Relaxed surfaces of Pb12O17 (P1)

Miller indices refer to the conventional cell with roughly a = 9.3 Å, b = 8.3 Å, c = 6.7 Å, alpha = 90.6°, beta = 91.4°, gamma = 89.8°. A slab's termination, or an adsorbate's site, needn't be the most stable one. Unless it was free, the lattice is the bulk crystal's, which may come from another functional.

A (110) slab (34 O and 24 Pb atoms), relaxed in r2SCAN with the first 17 atoms held:
58
Lattice="6.6799 0 0 0.1504 12.4636 0 0 0 27.1039" pbc="T T F"
Pb 6.591 0.281 11.623
Pb 3.46 6.854 11.683
O 3.552 9.544 11.762
O 0.147 9.951 11.824
O 1.673 3.07 12.538
O 4.991 3.599 12.582
Pb 3.5 2.146 13.059
O 4.459 0.381 13.174
Pb 6.596 8.279 13.412
Pb 0.119 4.348 13.692
Pb 3.294 10.743 13.786
O 1.734 8.988 14.453
O 5.124 9.614 14.491
O 6.64 2.559 15.102
O 3.293 2.945 15.079
Pb 3.311 5.781 15.349
Pb 6.724 12.21 15.362
Pb 6.702 2.251 7.709
Pb 3.372 5.053 7.814
O 1.776 3.546 8.227
O 5.114 3.731 8.234
O 0.182 9.308 8.997
O 3.493 10.129 8.956
Pb 3.503 12.444 9.002
Pb 0.172 6.996 9.116
O 0.029 2.128 9.952
O 3.387 5.008 10.083
O 5.306 11.909 10.171
Pb 1.834 9.792 10.347
Pb 5.179 9.757 10.288
Pb 1.759 3.473 10.404
Pb 5.134 3.656 10.417
O 5.102 7.558 10.358
O 1.874 11.93 10.403
O 1.804 7.614 10.487
O 3.51 2.201 10.638
O 0.178 4.885 10.76
O 5.123 4.853 16.111
O 6.595 7.55 16.326
O 3.288 10.434 16.463
O 4.966 0.56 16.633
Pb 4.957 2.695 16.586
O 1.675 4.962 16.612
Pb 1.697 8.906 16.567
Pb 5.017 9.116 16.575
O 1.535 0.6 16.676
Pb 1.595 2.718 16.656
O 3.48 7.511 16.887
O 6.756 10.448 16.974
Pb 6.553 5.599 17.531
O 3.298 2.495 17.901
O 6.586 3.295 17.896
Pb 3.394 12.351 17.914
O 1.626 8.78 18.661
O 4.975 9.181 18.727
O 5.541 6.19 19.135
Pb 3.689 7.448 19.301
Pb 0.146 10.275 19.261

A (1-10) slab (34 O and 24 Pb atoms), relaxed in r2SCAN with the first 17 atoms held:
58
Lattice="6.6799 0 0 0.3144 12.4929 0 0 0 26.882" pbc="T T F"
Pb 0.119 0.265 11.58
O 0.155 3.236 11.842
O 3.338 3.692 11.787
Pb 3.376 6.438 11.754
O 1.956 10.03 12.443
O 5.399 10.202 12.415
Pb 3.626 11.283 13.201
Pb 6.806 5.047 13.398
Pb 6.824 8.823 13.484
Pb 3.46 2.558 13.83
O 4.691 7.295 13.768
O 5.171 3.91 14.401
O 1.791 3.869 14.462
O 3.709 10.022 15.184
O 6.847 10.522 15.16
Pb 6.596 1.01 15.45
Pb 3.733 7.619 15.506
Pb 6.541 11.163 7.559
O 4.466 0.003 7.759
Pb 3.507 8.087 7.874
O 5.231 9.468 8.243
O 1.89 9.48 8.278
O 3.495 2.93 9.084
O 6.645 3.857 9.064
Pb 6.681 6.319 9.257
Pb 3.503 0.669 9.38
O 6.873 11.191 9.904
O 1.621 1.227 10.186
O 1.874 5.611 10.177
O 3.602 8.235 10.199
Pb 1.721 3.458 10.253
Pb 1.879 9.726 10.343
Pb 5.251 9.705 10.357
Pb 5.1 3.451 10.49
O 3.591 11.192 10.476
O 4.969 1.262 10.84
O 0.217 8.351 10.816
O 5.232 5.616 10.852
O 0.164 5.587 16.309
O 1.708 0.104 16.388
O 1.916 8.19 16.365
O 3.523 2.835 16.549
Pb 1.826 4.198 16.524
Pb 5.185 4.218 16.502
Pb 1.936 10.434 16.509
Pb 5.324 10.433 16.749
O 5.086 0.107 16.808
O 3.513 5.724 16.761
O 5.139 8.219 16.975
O 0.152 2.763 17.09
Pb 3.251 0.704 17.904
Pb 0.361 7.548 17.89
O 0.391 9.937 17.942
O 3.556 10.804 17.92
O 1.849 4.436 18.699
O 5.2 4.471 18.699
Pb 3.532 5.868 19.053
Pb 0.162 3.116 19.316

A (010) slab (34 O and 24 Pb atoms), relaxed in r2SCAN with the first 32 atoms held:
58
Lattice="6.6799 0 0 0.2324 9.3333 0 0 0 32.6155" pbc="T T F"
O 4.991 3.258 11.762
O 5.171 7.679 12.784
O 1.791 7.689 12.857
O 6.64 0.807 12.955
Pb 0.119 3.08 13.089
O 3.293 1.11 13.194
Pb 3.46 6.288 13.253
Pb 1.839 9.308 14.208
Pb 5.201 9.324 14.152
O 3.552 8.246 15.1
Pb 3.311 3.05 15.28
O 5.084 1.72 15.408
O 6.827 8.509 15.417
O 1.641 1.61 15.543
Pb 6.596 6.204 15.492
O 1.734 6.042 16.742
Pb 6.509 1.397 17.123
O 5.124 6.485 17.186
O 6.533 3.779 17.252
Pb 3.294 7.797 17.409
O 3.394 3.422 17.601
O 4.377 0.441 18.349
Pb 1.618 4.615 18.3
Pb 5.013 4.754 18.461
O 3.256 5.763 19.255
Pb 3.418 1.836 19.435
O 6.753 5.458 19.598
Pb 6.724 7.846 19.561
O 1.591 2.873 19.66
O 4.909 3.239 20.045
O 1.709 7.669 21.14
O 5.089 7.659 21.066
Pb 6.694 5.515 7.292
O 1.731 6.079 8.514
O 5.226 6.36 8.747
O 6.673 3.914 8.853
Pb 3.427 7.651 9.11
O 3.476 3.433 9.439
Pb 1.732 4.6 10.047
Pb 5.105 4.708 10.152
O 4.126 0.129 10.292
O 3.388 5.967 10.881
Pb 3.5 1.851 11.101
O 0.142 5.476 11.304
Pb 6.779 7.875 11.252
O 1.704 2.959 11.49
Pb 6.724 3.084 21.326
O 6.552 0.78 21.353
Pb 3.386 6.282 21.546
O 3.224 1.236 21.606
Pb 1.766 9.214 22.549
Pb 5.137 9.205 22.521
Pb 3.245 2.87 23.23
O 3.462 8.204 23.344
O 1.546 1.61 23.894
O 4.936 1.632 23.862
O 6.783 8.662 23.884
Pb 6.557 1.051 25.264

A (100) slab (34 O and 24 Pb atoms), relaxed in r2SCAN with the first 38 atoms held:
58
Lattice="6.6799 0 0 -0.082 8.2824 0 0 0 34.6052" pbc="T T F"
O 3.394 7.582 11.585
O 4.991 1.744 11.762
Pb 0.119 3.071 11.937
Pb 3.311 5.262 11.962
O 1.673 1.361 12.129
Pb 3.5 1.138 13.167
O 5.084 5.394 13.292
O 1.641 5.529 13.401
Pb 6.509 7.109 13.611
O 3.293 3.181 13.907
O 6.64 2.942 14.211
O 4.459 0.055 14.564
Pb 4.969 4.141 15.024
Pb 1.606 4.197 15.039
O 6.594 5.408 15.836
O 3.32 5.092 16.1
Pb 6.573 1.272 16.489
Pb 3.061 7.402 16.543
O 4.939 2.777 16.672
O 1.559 2.851 16.662
O 4.891 7.182 17.856
Pb 3.228 3.25 18.062
Pb 6.364 5.489 18.141
O 1.501 6.74 18.3
O 3.105 0.97 18.573
O 6.603 1.314 18.877
Pb 4.863 0.179 19.584
Pb 1.468 0.019 19.723
O 6.301 7.255 20.561
O 3.162 7.604 20.918
O 4.758 1.766 21.095
Pb 6.566 3.093 21.27
Pb 3.079 5.285 21.295
O 1.441 1.383 21.462
Pb 3.268 1.16 22.5
O 4.852 5.416 22.625
O 1.409 5.551 22.735
Pb 6.277 7.132 22.944
Pb 3.257 7.57 7.485
O 5.003 6.96 8.687
O 1.707 6.793 8.86
O 3.368 0.846 9.081
Pb 6.6 5.566 9.333
O 0.166 1.337 9.666
Pb 5.122 0.234 10.229
Pb 1.737 0.1 10.365
O 6.597 7.076 11.047
O 3.054 3.246 23.201
O 6.348 2.884 23.559
O 4.417 0.229 23.847
Pb 1.327 4.252 24.403
Pb 4.698 4.268 24.415
O 6.346 5.486 24.984
Pb 6.185 1.301 25.329
O 3.015 4.968 25.602
O 1.323 2.722 25.884
O 4.687 2.763 25.961
Pb 2.953 3.393 27.2

A (-111) slab (51 O and 36 Pb atoms), relaxed in r2SCAN with the first 36 atoms held:
87
Lattice="10.6921 0 0 -4.0605 10.5921 0 0 0 28.9276" pbc="T T F"
Pb 5.3 10.578 11.532
O -0.972 4.091 11.769
Pb 5.615 0.818 12.144
Pb 7.52 4.079 12.133
O 0.381 1.173 12.178
O 1.845 3.686 12.225
O 3.245 0.824 12.599
Pb 3.798 4.673 13.126
O 5.255 7.001 13.172
Pb 0.066 3.058 13.329
O 1.635 9.356 13.355
Pb 3.531 8.299 13.452
O 2.47 6.434 13.632
Pb 0.228 6.719 13.559
O 4.826 10.067 13.551
O 7.69 5.313 14.068
O 8.772 2.595 14.186
Pb 1.982 0.088 14.271
O 0.019 4.748 14.761
Pb 6.944 7.277 14.767
O 0.963 1.949 14.925
Pb 8.772 0.688 15.442
O 0.047 7.898 15.421
O 6.464 0.915 15.459
O 3.69 3.69 15.481
Pb 1.329 9.577 15.539
Pb 8.703 4.303 15.618
O 3.31 8.652 15.607
O 3.727 0.48 15.799
Pb 5.136 2.432 16.091
O 5.496 6.538 16.329
Pb 1.391 3.265 16.703
O 6.849 3.619 16.738
Pb 3.296 6.526 16.692
O 8.313 6.133 16.784
O -0.98 3.271 17.158
O 3.344 1.511 7.308
Pb 1.276 1.157 7.837
O 6.435 0.333 8.313
Pb 8.109 2.241 8.612
O -1.363 4.358 8.753
O 5.823 6.574 8.845
Pb 4.461 0.779 8.853
Pb 4.518 4.5 8.94
O -1.683 7.524 8.912
Pb 7.83 5.812 9.018
O 6.67 3.871 9.093
Pb 2.497 8.893 9.316
O 1.146 2.722 9.468
O 2.323 0.158 9.586
Pb 0.387 4.774 10.053
O 4.281 2.329 10.327
O 0.916 9.933 10.442
O 8.04 1.315 10.731
Pb -1.714 8.706 10.729
O 4.225 5.507 10.917
O 6.607 9.046 10.868
Pb 5.553 7.145 10.951
Pb 2.249 1.876 11.074
O 7.513 6.179 11.159
O 3.867 8.757 11.226
Pb -0.722 7.407 17.402
O 0.805 9.25 17.668
O 1.409 1.23 17.828
Pb 6.454 5.432 17.895
O -2.014 8.983 17.868
Pb 3.299 0.189 17.997
O 4.666 1.874 18.079
Pb 6.379 9.257 18.322
O 4.531 4.895 18.721
O 3.589 7.825 18.751
Pb 8.447 2.567 18.89
O 0.447 6.6 18.895
O 6.467 7.174 19.32
O 7.665 4.616 19.444
Pb 1.694 8.372 19.835
Pb 1.092 1.5 19.981
O 3.144 0.713 20.073
Pb 4.39 2.792 20.154
O -0.468 2.919 20.151
Pb 4.347 6.452 20.202
O 6.683 10.324 20.184
O 2.215 3.355 20.282
Pb 0.684 4.926 20.749
Pb 7.629 6.229 21.028
O 2.409 6.493 20.964
O 5.612 5.809 21.667

A (-111) slab (85 O and 60 Pb atoms), relaxed in r2SCAN with the first 36 atoms held:
145
Lattice="10.6921 0 0 -4.0605 10.5921 0 0 0 38.0465" pbc="T T F"
Pb 5.136 2.432 16.091
O 5.496 6.538 16.329
Pb 1.391 3.265 16.703
O 6.849 3.619 16.738
Pb 3.296 6.526 16.692
O 8.313 6.133 16.784
O -0.98 3.271 17.158
Pb -0.427 7.12 17.686
O 1.031 9.447 17.731
O 1.471 1.21 17.915
Pb 6.533 5.504 17.889
Pb 3.367 0.153 18.012
O 4.662 1.922 18.111
Pb 6.695 9.165 18.118
O -1.754 8.881 18.191
O 3.465 7.76 18.627
O 4.548 5.042 18.746
Pb 8.45 2.535 18.83
O 6.487 7.194 19.321
Pb 2.719 9.724 19.327
O 7.43 4.395 19.485
Pb 4.547 3.135 20.001
O 2.239 3.362 20.018
O -0.535 6.137 20.041
O 6.514 10.345 19.981
Pb 1.165 1.431 20.099
O 3.146 0.507 20.166
Pb 4.478 6.75 20.177
O -0.498 2.927 20.358
Pb 0.911 4.879 20.651
O 1.271 8.985 20.888
Pb 7.858 5.711 21.262
O 2.624 6.066 21.297
O 4.088 8.579 21.344
Pb -0.929 8.972 21.252
O 5.488 5.718 21.718
O 3.273 1.353 7.278
Pb 1.211 1.08 7.894
O 6.424 0.252 8.389
Pb 8.129 2.237 8.555
Pb 4.421 0.673 8.818
O -1.362 4.308 8.785
O 5.821 6.55 8.83
Pb 4.523 4.468 8.917
O -1.645 7.454 8.946
Pb 7.826 5.77 9.046
O 6.668 3.851 9.074
Pb 2.465 8.775 9.281
O 1.144 2.682 9.488
O 2.282 0.112 9.641
Pb 0.405 4.749 10.05
O 4.268 2.25 10.268
O 0.786 9.744 10.37
O 8.28 1.443 10.674
Pb -1.671 8.641 10.758
O 4.197 5.491 10.884
Pb 5.536 7.131 10.927
O 6.628 9.008 10.861
Pb 2.276 1.845 11.087
O 7.47 6.124 11.17
O 3.85 8.774 11.152
Pb 5.382 10.581 11.48
O -0.917 4.165 11.839
Pb 5.516 0.634 12.077
Pb 7.552 3.993 12.142
O 0.459 1.128 12.248
O 1.895 3.651 12.228
O 3.335 0.881 12.678
Pb 3.81 4.704 13.08
O 5.211 7.079 13.129
Pb 0.109 3.074 13.337
Pb 3.477 8.326 13.383
O 1.523 9.276 13.371
O 4.702 10.154 13.46
O 2.452 6.446 13.6
Pb 0.21 6.722 13.552
O 7.617 5.256 14.09
Pb 1.979 0.079 14.244
O 8.8 2.594 14.187
Pb 6.921 7.249 14.716
O 0.031 4.748 14.796
O 0.985 1.948 14.935
Pb 8.75 0.682 15.396
O 6.439 0.915 15.414
O 3.681 3.703 15.546
O 0.038 7.875 15.462
Pb 1.314 9.562 15.545
Pb 8.707 4.301 15.612
O 3.299 8.658 15.565
O 3.72 0.466 15.821
Pb 6.036 9.568 22.229
O 0.864 1.296 22.318
Pb 2.312 7.936 22.425
Pb -0.861 2.608 22.575
O 7.904 3.645 22.563
O 8.765 0.746 22.708
Pb 6.54 0.981 22.661
O 0.432 4.358 22.674
O -0.743 10.231 23.211
O 0.329 7.474 23.269
Pb 4.247 5.012 23.404
Pb 2.55 1.624 23.838
O 2.27 9.643 23.853
O 3.259 6.892 24.026
O 6.44 2.097 24.627
Pb 0.389 5.613 24.59
O 5.949 8.627 24.636
Pb 7.711 3.933 24.715
O -1.914 5.869 24.666
Pb 0.27 9.17 24.708
O -1.051 2.969 24.758
O 6.039 5.363 24.906
Pb 7.419 7.39 25.229
O 1.225 0.981 25.559
Pb 3.625 8.252 25.788
O -1.59 8.648 25.831
O 4.104 0.463 25.918
Pb 9.713 0.945 26.015
O 1.212 8.006 26.161
Pb 5.696 1.736 26.582
O 7.201 3.605 26.838
O 3.757 6.215 26.93
O 4.39 3.323 27.056
Pb 5.617 5.128 27.129
Pb -1.841 10.438 27.051
O 6.973 6.824 27.209
Pb 2.092 3.628 27.473
O -3.774 9.904 27.904
O -0.659 2.247 27.976
O 6.865 0.978 28.116
Pb 0.061 7.513 28.053
O 2.21 1.57 28.517
O -0.644 9.597 28.583
Pb 8.101 2.754 29.036
Pb 3.432 6.505 29.077
O 5.465 5.682 29.202
O 1.895 7.962 29.168
O 2.336 4.777 29.304
Pb 6.732 7.746 29.282
Pb 0.109 0.839 29.412
O 4.572 8.335 29.425
Pb 3.055 9.91 29.931
O 8.852 0.879 30.149
Pb 3.393 0.605 30.193
O 1.386 0.191 30.866

A (1-11) slab (51 O and 36 Pb atoms), relaxed in r2SCAN with the first 35 atoms held:
87
Lattice="10.5891 0 0 -4.2897 10.793 0 0 0 28.6526" pbc="T T F"
O 7.259 6.362 11.728
Pb -1.1 6.615 11.928
O 4.412 6.905 12.018
Pb 0.801 9.876 12.044
O 5.924 9.388 12.107
O 3.074 9.865 12.406
O 2.238 0.151 12.926
O 4.346 3.933 12.863
Pb 2.944 5.544 12.887
Pb 3.17 2.089 13.03
O 1.491 3.61 13.067
O 5.142 1.149 13.24
Pb 6.207 7.513 13.195
Pb 6.511 3.79 13.459
O -1.207 5.227 13.9
O -2.378 7.973 14.019
Pb 4.426 10.545 14.023
Pb -0.375 3.243 14.45
O 6.311 5.778 14.563
O 5.122 8.523 14.737
O 2.694 6.037 14.821
Pb -2.458 10.082 14.977
O 3.173 1.959 15.199
Pb 5.091 0.869 15.408
Pb -2.271 6.241 15.416
Pb 1.142 7.972 15.429
O 2.566 10.321 15.425
O 6.141 2.81 15.528
O -0.348 9.897 15.613
O 0.832 3.738 16.246
Pb 3.062 3.991 16.446
O 8.574 4.281 16.536
O -0.503 6.765 16.625
Pb 4.963 7.252 16.562
O 7.236 7.241 16.925
O 3.158 9.066 7.156
Pb 5.172 9.543 7.761
O -0.021 9.795 7.79
Pb -1.661 8.163 7.884
O -0.098 6.62 8.426
O 8.389 2.981 8.566
Pb 1.894 9.769 8.602
Pb 3.486 0.93 8.843
Pb -1.204 4.761 8.809
Pb 2.065 6.122 8.806
O 7.845 6.232 8.761
O 0.868 4.017 8.856
O 5.277 7.962 9.386
O 4.003 10.524 9.45
O -2.152 10.017 9.631
Pb 6.003 5.848 9.92
O 5.334 0.331 10.052
O 2.092 8.239 10.09
Pb 8.05 1.851 10.419
O 2.509 1.967 10.923
Pb 0.918 3.484 10.926
Pb 4.044 8.758 10.912
O -1.008 4.503 10.975
O 1.989 5.414 11.017
O -0.299 1.612 11.058
Pb -3.257 10.781 11.199
Pb 7.149 2.904 17.385
O 2.089 8.322 17.38
O 8.535 1.334 17.458
O 5.016 9.327 17.532
O 5.697 1.023 17.555
Pb 3.027 10.277 17.581
Pb -0.189 4.92 17.712
Pb 0.209 1.12 18.146
O 1.819 5.404 18.403
O 2.778 2.497 18.606
Pb -2.035 7.865 18.691
O 5.999 3.724 18.875
O -0.147 3.194 19.14
O -1.383 5.756 19.268
Pb 1.917 7.622 19.556
O 3.094 9.744 19.647
Pb 4.679 1.993 19.72
Pb 5.175 9.022 19.701
O 4.08 7.109 19.885
O 6.739 7.613 19.919
O 10.416 0.031 19.997
Pb 2.017 3.933 19.976
Pb 5.595 5.57 20.551
O 3.949 3.938 20.756
Pb -1.257 4.172 20.878
O 0.772 4.647 21.421

A (1-11) slab (85 O and 60 Pb atoms), relaxed in r2SCAN with the first 35 atoms held:
145
Lattice="10.5891 0 0 -4.2897 10.793 0 0 0 37.6888" pbc="T T F"
O 0.832 3.738 16.246
Pb 3.062 3.991 16.446
O 8.574 4.281 16.536
O -0.503 6.765 16.625
Pb 4.963 7.252 16.562
O 7.236 7.241 16.925
O 8.509 1.309 17.381
Pb 7.106 2.92 17.405
O 2.111 8.32 17.444
Pb 3.042 10.258 17.548
O 5.653 0.986 17.585
Pb -0.22 4.889 17.713
O 5.014 9.318 17.758
Pb 0.084 1.166 17.977
O 2.955 2.603 18.418
O 1.784 5.349 18.537
Pb -2.001 7.921 18.541
Pb 3.787 0.619 18.968
O -0.116 3.154 19.081
O 6.856 3.413 19.339
O -1.305 5.899 19.255
Pb 1.704 7.458 19.495
O 3.045 10.128 19.717
Pb 1.891 3.617 19.934
Pb 5.305 5.349 19.947
O 6.728 7.698 19.943
Pb 4.964 9.038 19.926
O 10.304 0.186 20.046
O 3.814 7.273 20.131
O 4.995 1.114 20.764
Pb 7.224 1.367 20.964
O 2.147 1.657 21.054
O 3.659 4.141 21.143
Pb -1.464 4.628 21.08
O 0.809 4.617 21.443
O 3.256 9.062 7.048
Pb 5.261 9.498 7.7
O 0.07 9.808 7.71
Pb -1.607 8.185 7.93
O 8.427 2.97 8.518
O -0.069 6.608 8.463
Pb 1.993 9.772 8.492
O 7.862 6.206 8.738
Pb 3.552 0.91 8.785
O 0.894 4.001 8.843
Pb -1.18 4.75 8.811
Pb 2.085 6.102 8.796
O 5.292 7.898 9.309
O 4.07 10.495 9.369
O -1.97 9.952 9.645
O 5.468 0.4 9.923
Pb 6.015 5.811 9.853
O 2.151 8.257 10.011
Pb 8.116 1.821 10.359
O 2.584 1.895 10.944
Pb 0.941 3.404 10.892
Pb 4.101 8.748 10.85
O -0.233 1.558 10.963
O -1.008 4.42 10.978
O 1.995 5.362 11.007
Pb -3.156 10.722 11.203
O 7.221 6.317 11.714
Pb 0.875 9.982 11.882
Pb -1.131 6.48 12.009
O 4.402 6.924 12.036
O 5.941 9.345 11.985
O 3.074 9.869 12.323
O 4.335 3.917 12.857
Pb 2.926 5.525 12.865
Pb 3.195 2.071 13.044
O 1.479 3.523 13.048
O 2.108 0.155 13.086
O 5.148 1.118 13.204
Pb 6.212 7.465 13.195
Pb 6.507 3.756 13.426
O -1.154 5.265 13.906
O -2.392 7.95 14.028
Pb 4.377 10.546 14.024
Pb -0.386 3.235 14.483
O 6.334 5.733 14.552
O 5.143 8.537 14.688
O 2.705 6.017 14.793
Pb -2.46 9.99 15.138
O 3.2 1.932 15.197
Pb 5.105 0.856 15.422
Pb -2.275 6.222 15.447
Pb 1.152 7.947 15.444
O 2.577 10.309 15.396
O 6.189 2.766 15.485
O -0.311 9.865 15.568
O -2.191 9.469 21.827
Pb 0.7 0.269 21.941
O 6.227 5.717 21.941
Pb 7.214 7.629 22.082
O 5.533 9.156 22.088
Pb 3.946 2.263 22.243
O -1.426 6.669 22.221
Pb 0.01 9.372 22.41
O 2.83 10.773 22.897
O 5.976 2.737 22.968
Pb 2.186 5.289 23.092
Pb 3.671 8.808 23.545
O 4.108 0.523 23.574
O 2.83 3.243 23.745
O 0.453 0.722 23.894
Pb 5.93 4.804 24.025
O 7.242 7.492 24.237
Pb 6.11 1.051 24.43
O 8.086 4.597 24.423
Pb -1.418 6.431 24.431
O -0.308 8.339 24.385
Pb -0.99 2.752 24.502
O 0.357 5.11 24.468
O 4.908 9.35 25.288
O 2.079 9.892 25.546
O 7.916 1.55 25.551
Pb -3.477 9.528 25.596
Pb 2.796 2.047 25.662
O 5.091 2.167 25.887
Pb 0.589 8.534 26.303
O -0.155 3.166 26.494
O 1.982 6.976 26.549
O 2.791 4.15 26.583
Pb 0.807 5.112 26.624
O -0.848 6.655 26.553
Pb 3.902 10.551 26.733
Pb 4.26 6.76 27.185
O 10.191 0.23 27.47
Pb 6.356 2.727 27.695
O 6.816 8.1 27.685
O -0.564 9.374 27.797
O 3.932 8.838 28.191
O 6.999 0.619 28.269
Pb -0.296 2.476 28.653
Pb 2.957 3.867 28.748
O 0.872 4.592 28.702
Pb -1.817 7.645 28.731
O 4.526 2.436 28.874
O 1.868 1.966 28.979
O 3.924 5.654 29.047
Pb 6.072 9.562 29.053
Pb 3.391 0.4 29.53
O -2.56 9.582 29.777
Pb 2.794 9.824 29.89
O 4.816 10.27 30.494

A (10-2) slab (68 O and 48 Pb atoms), relaxed in r2SCAN with the first 42 atoms held:
116
Lattice="8.2828 0 0 -0.0174 19.674 0 0 0 27.1205" pbc="T T F"
Pb 7.371 2.431 11.314
O 1.327 17.46 11.335
O 1.719 7.269 11.433
Pb 1.231 12.252 11.437
O 5.059 2.085 11.677
O 5.367 11.652 11.702
Pb 8.245 15.814 11.897
Pb 0.131 5.863 11.995
O 2.901 10.117 12.235
Pb 7.069 9.519 12.34
O 3.13 19.664 12.327
O 6.682 14.495 12.442
O 7.133 4.254 12.633
Pb 1.086 19.021 12.738
O 2.728 3.132 13.011
O 2.793 12.947 12.977
Pb 5.212 17.831 12.978
O 7.192 7.266 13.117
Pb 3.028 8.01 13.106
O 0.011 0.972 13.196
O 7.531 17.507 13.198
Pb 4.139 11.427 13.548
Pb 4.092 1.582 13.573
O 0.898 15.243 13.823
Pb 5.426 4.985 13.925
O 1.249 5.745 13.879
O 5.47 9.888 14.111
Pb 3.176 14.804 14.122
O 5.326 19.653 14.242
O 1.302 8.678 14.503
Pb 7.33 13.323 14.483
Pb 1.207 3.47 14.606
O 1.677 18.161 14.602
O 5.017 12.977 14.846
O 5.343 2.87 14.871
Pb 8.221 7.032 15.066
Pb 0.089 16.755 15.163
O 2.877 1.335 15.404
Pb 7.045 0.737 15.509
O 3.106 10.882 15.496
O 6.658 5.713 15.61
O 7.091 15.146 15.802
Pb 4.186 9.109 7.145
Pb 6.327 2.538 7.514
Pb 2.083 1.502 7.82
O 1.058 12.878 7.821
O 0.32 2.869 7.957
O 5.806 8.065 7.964
Pb 7.46 11.145 8.146
Pb 3.34 12.887 8.068
O 1.091 16.238 8.074
O 1.37 6.408 8.156
O 4.796 10.943 8.362
Pb 0.094 4.894 8.791
O 5.767 0.963 8.878
O 6.4 4.278 8.89
Pb 0.187 14.487 8.866
Pb 5.992 17.555 8.973
O 3.058 8.815 9.123
O 2.686 19.195 9.097
O 4.193 16.244 9.326
O 7.002 13.016 9.353
Pb 2.374 17.142 9.446
Pb 1.088 8.054 9.529
O 2.969 2.211 9.646
Pb 5.323 6.912 9.688
O 0.101 9.864 9.776
O 2.873 12.043 10.006
O 7.127 15.873 9.99
O 7.619 6.67 10.094
Pb 4.266 0.589 10.32
Pb 4.141 10.331 10.382
O 0.955 4.323 10.689
O 1.291 14.564 10.71
Pb 5.369 13.834 10.784
O 5.472 18.586 10.881
Pb 3.273 3.99 11.014
O 5.377 8.763 11.081
O 2.847 4.159 16.048
Pb 5.197 9.011 16.131
Pb 1.196 10.138 16.096
O 2.698 14.135 16.207
O 7.074 18.085 16.257
Pb 3.061 18.86 16.314
O 7.516 8.632 16.4
O 8.016 11.544 16.38
Pb 4.114 2.627 16.738
Pb 3.982 12.506 16.782
O 0.75 6.3 16.995
O 1.213 16.849 17.038
O 5.257 0.824 17.065
Pb 3.124 6.039 17.216
O 8.15 2.986 17.342
Pb 7.257 4.808 17.537
Pb 5.935 15.612 17.543
O 4.13 16.566 17.539
O 5.122 10.747 17.649
O 1.958 8.924 17.693
O 5.214 4.23 17.837
O 5.449 13.608 17.943
O 1.444 19.614 17.88
Pb 2.372 15.272 18.097
Pb 8.128 18.242 18.137
O 2.488 11.868 18.151
Pb 0 7.911 18.361
Pb 7.173 11.618 18.478
O 3.595 2.159 18.834
O 7.006 6.338 18.944
Pb 0.815 1.79 19.018
O 7.171 16.547 18.95
Pb 4.978 0.238 19.126
O 2.64 5.192 19.098
Pb 3.258 10.156 19.127
O 7.29 0.218 19.17
O 7.856 9.637 19.317
Pb 4.217 4.072 19.915

A (01-2) slab (68 O and 48 Pb atoms), relaxed in r2SCAN with the first 46 atoms held:
116
Lattice="9.3362 0 0 0.1231 17.7998 0 0 0 27.6234" pbc="T T F"
Pb 9.3 3.184 11.511
Pb 9.345 12.128 11.552
Pb 1.561 17.458 11.728
O 5.518 8.705 11.785
Pb 7.901 8.812 11.865
O 5.933 17.203 11.852
O 1.584 4.443 11.998
O 1.654 13.397 12.062
Pb 3.093 10.341 12.431
O 6.078 14.373 12.371
O 6.382 5.819 12.541
Pb 6.183 1.59 12.633
O 0.783 10.348 12.62
O 8.888 16.12 12.562
O 0.983 1.717 12.803
Pb 4.639 7.091 13.023
Pb 4.561 15.822 13.013
Pb 2.942 3.451 13.438
O 8.123 3.521 13.424
O 8.488 12.638 13.526
O 2.827 16.984 13.542
Pb 6.211 12.475 13.572
O 3.21 8.512 13.668
O 7.643 9.621 14.124
Pb 1.427 14.201 14.13
O 3.451 5.614 14.171
O 3.813 14.134 14.199
O 7.469 0.81 14.267
Pb 7.373 5.351 14.347
Pb 9.278 10.862 14.618
Pb 9.2 2.006 14.659
Pb 1.416 7.336 14.835
O 5.497 16.383 14.892
O 5.788 7.081 14.96
Pb 7.879 16.489 14.972
O 1.562 12.121 15.106
O 1.509 3.275 15.17
Pb 2.949 0.219 15.538
O 5.933 4.251 15.478
O 6.36 13.497 15.648
O 0.638 0.226 15.727
O 8.743 5.999 15.669
Pb 6.162 9.268 15.74
O 0.961 9.395 15.91
Pb 4.416 5.7 16.12
Pb 4.618 14.769 16.131
Pb 2.521 6.012 7.127
O 0.28 6.081 7.35
O 7.896 12.033 7.84
Pb 7.649 8.074 8.033
O 7.457 3.41 8.123
Pb 9.235 4.391 8.482
O 2.997 7.654 8.47
Pb 9.313 13.265 8.49
O 1.485 14.559 8.676
O 5.364 1.106 8.849
Pb 7.637 1.288 8.762
O 5.976 9.502 8.793
Pb 1.499 9.575 8.805
Pb 2.869 2.346 8.896
O 2.13 4.774 8.957
O 6.277 6.782 9.248
Pb 6.298 11.604 9.442
O 6.483 15.955 9.441
O 0.643 2.52 9.461
O 9.023 8.651 9.705
O 1.113 11.84 9.706
Pb 4.653 8.147 9.806
Pb 4.857 17.303 9.973
Pb 2.942 13.654 10.199
Pb 6.183 4.863 10.331
O 8.523 4.94 10.447
O 2.984 9.438 10.44
O 8.293 13.675 10.367
O 3.111 0.861 10.521
Pb 1.724 6.316 10.69
O 7.685 1.853 11.023
O 3.59 15.818 10.99
O 3.993 6.406 11.071
O 7.578 10.962 11.192
Pb 7.491 15.518 11.206
Pb 2.916 10.989 16.407
O 8.13 11.123 16.427
O 2.736 6.945 16.643
O 8.384 2.478 16.674
Pb 6.098 2.333 16.818
O 3.06 16.098 16.781
O 3.291 13.295 17.112
O 3.656 3.975 17.215
Pb 1.326 3.919 17.342
Pb 7.27 12.731 17.48
O 7.318 8.654 17.64
O 7.583 17.549 17.577
Pb 9.328 0.704 17.731
Pb 7.956 6.423 17.888
Pb 9.267 9.755 17.856
Pb 1.502 14.908 17.901
O 5.425 6.242 17.954
O 8.63 14.256 17.958
O 5.574 11.558 18.097
O 1.582 1.853 18.183
O 1.636 10.984 18.317
O 5.673 14.453 18.252
O 0.496 7.861 18.611
Pb 2.756 7.635 18.766
O 0.55 16.617 18.832
O 6.119 3.305 18.918
Pb 4.249 13.094 19.036
Pb 4.585 4.574 19.083
O 8.106 11.086 19.176
Pb 7.683 16.006 19.159
Pb 6.264 9.914 19.441
O 2.28 13.909 19.653
O 3.002 5.598 19.776
O 3.816 11.685 20.44
Pb 1.575 11.85 20.391
